Relaxed structures: Fm-3m NbC(100) on R-3m RbSmSe2(10-14)

4 cells of NbC(100) on 1 of RbSmSe2(10-14), with [001] along [1-210]; the film is strained by +4.3% and −4.2% in the plane and +0.2% along its normal. The learned potential PET-MAD placed the film on the substrate, for up to three pairs of terminations. DFT then relaxed up to 6 Å on each side of the interface, with the rest of the substrate held and the rest of the film rigid, and the same atoms of each slab alone.

The interface (24 C, 24 Nb, 6 Rb, 12 Se and 6 Sm atoms), relaxed in r2SCAN+rVV10:
72
Lattice="4.289 0 0 0 9.3315 0 0 0 43.2" pbc="T T F"
Se 0.001 2.338 6.593
Rb 2.149 8.867 6.619
Se 4.288 6.13 7.037
Sm 2.143 4.131 7.061
Se 2.143 4.208 9.807
Rb 4.288 1.467 9.88
Sm 4.287 6.205 9.906
Se 2.142 8.131 10.119
Se 0 6.077 12.801
Rb 2.144 3.417 13.005
Sm 2.144 8.083 13.005
Se 0 0.758 13.21
Se 2.144 8.048 15.949
Sm 0 0.723 16.153
Rb 0 5.389 16.153
Se 2.144 2.729 16.358
Se 4.288 0.647 19.077
Sm 2.144 2.643 19.317
Rb 2.144 7.323 19.286
Se 4.288 4.659 19.51
Se 2.143 2.582 22.23
Rb 4.288 0.004 22.359
Sm 4.288 4.666 22.393
Se 2.143 6.571 22.59
C 4.283 1.565 25.393
C 2.138 3.905 25.411
Nb 2.138 6.23 25.446
C 4.283 6.244 25.412
C 2.138 8.587 25.42
Nb 2.138 1.592 25.563
Nb 4.282 3.821 25.625
Nb 4.283 8.628 25.617
C 2.138 6.239 27.643
C 2.138 1.568 27.673
Nb 4.283 1.563 27.723
C 4.283 3.898 27.675
Nb 2.138 4.012 27.722
Nb 4.283 6.214 27.674
Nb 2.138 8.483 27.705
C 4.283 8.566 27.682
Nb 2.138 1.573 29.899
Nb 4.282 3.879 29.905
Nb 2.138 6.245 29.894
C 2.138 8.571 29.948
Nb 4.283 8.603 29.901
C 4.283 1.573 29.955
C 2.138 3.908 29.954
C 4.283 6.236 29.951
C 2.138 1.574 32.175
Nb 4.283 1.572 32.175
Nb 2.138 3.905 32.175
C 4.282 3.907 32.175
C 2.138 6.24 32.175
Nb 4.283 6.237 32.175
Nb 2.138 8.57 32.175
C 4.282 8.573 32.175
Nb 2.137 1.574 34.372
C 4.282 1.576 34.437
C 2.137 3.909 34.437
Nb 4.282 3.907 34.372
Nb 2.137 6.24 34.372
C 4.282 6.242 34.437
C 2.137 8.574 34.437
Nb 4.282 8.573 34.372
Nb 4.282 1.576 36.502
Nb 2.138 3.909 36.502
Nb 4.282 6.242 36.502
Nb 2.138 8.575 36.502
C 2.139 1.576 36.725
C 4.283 3.909 36.725
C 2.139 6.241 36.725
C 4.283 8.574 36.725

The slab of R-3m RbSmSe2(10-14) alone (6 Rb, 12 Se and 6 Sm atoms), relaxed in r2SCAN+rVV10:
24
Lattice="4.289 0 0 0 9.3315 0 0 0 30.24" pbc="T T F"
Se 0.001 2.338 7.134
Rb 2.149 8.867 7.159
Sm 2.143 4.131 7.602
Se 4.288 6.13 7.577
Se 2.143 4.208 10.348
Rb 4.288 1.467 10.421
Sm 4.287 6.205 10.447
Se 2.142 8.131 10.659
Se 0 6.077 13.341
Rb 2.144 3.417 13.546
Sm 2.144 8.083 13.546
Se 0 0.758 13.75
Se 2.144 8.048 16.489
Sm 0 0.723 16.694
Rb 0 5.389 16.694
Se 2.144 2.729 16.898
Se 0 0.653 19.652
Sm 2.144 2.621 19.849
Rb 2.145 7.357 19.845
Se 0 4.662 19.939
Sm 0 4.743 22.736
Se 2.144 2.704 22.776
Rb 4.288 0.002 23.177
Se 2.144 6.599 23.173

The strained slab of Fm-3m NbC(100) alone (24 C and 24 Nb atoms), relaxed in r2SCAN+rVV10:
48
Lattice="4.289 0 0 0 9.3315 0 0 0 25.6" pbc="T T F"
C 4.282 1.489 7.15
C 2.138 3.822 7.15
C 4.282 6.155 7.15
C 2.138 8.488 7.15
Nb 2.138 1.489 7.328
Nb 4.282 3.823 7.328
Nb 2.138 6.156 7.328
Nb 4.282 8.489 7.328
C 2.138 1.489 9.409
C 4.282 3.823 9.409
C 2.138 6.155 9.409
C 4.282 8.489 9.409
Nb 4.282 1.494 9.464
Nb 2.138 3.819 9.464
Nb 4.282 6.157 9.464
Nb 2.138 8.486 9.464
Nb 2.138 1.489 11.64
Nb 4.282 3.823 11.64
Nb 2.138 6.156 11.64
Nb 4.282 8.488 11.64
C 4.282 1.489 11.697
C 2.138 3.824 11.697
C 4.282 6.155 11.697
C 2.138 8.489 11.697
C 2.138 1.491 13.922
Nb 4.282 1.489 13.922
Nb 2.138 3.822 13.922
C 4.282 3.824 13.922
C 2.138 6.157 13.922
Nb 4.282 6.155 13.922
Nb 2.138 8.488 13.922
C 4.282 8.49 13.922
Nb 2.137 1.492 16.119
Nb 4.282 3.824 16.119
Nb 2.137 6.157 16.119
Nb 4.282 8.49 16.119
C 4.281 1.493 16.184
C 2.137 3.826 16.184
C 4.281 6.159 16.184
C 2.137 8.492 16.184
Nb 4.282 1.493 18.249
Nb 2.137 3.826 18.249
Nb 4.282 6.159 18.249
Nb 2.137 8.492 18.249
C 2.139 1.493 18.472
C 4.283 3.826 18.472
C 2.139 6.159 18.472
C 4.283 8.492 18.472
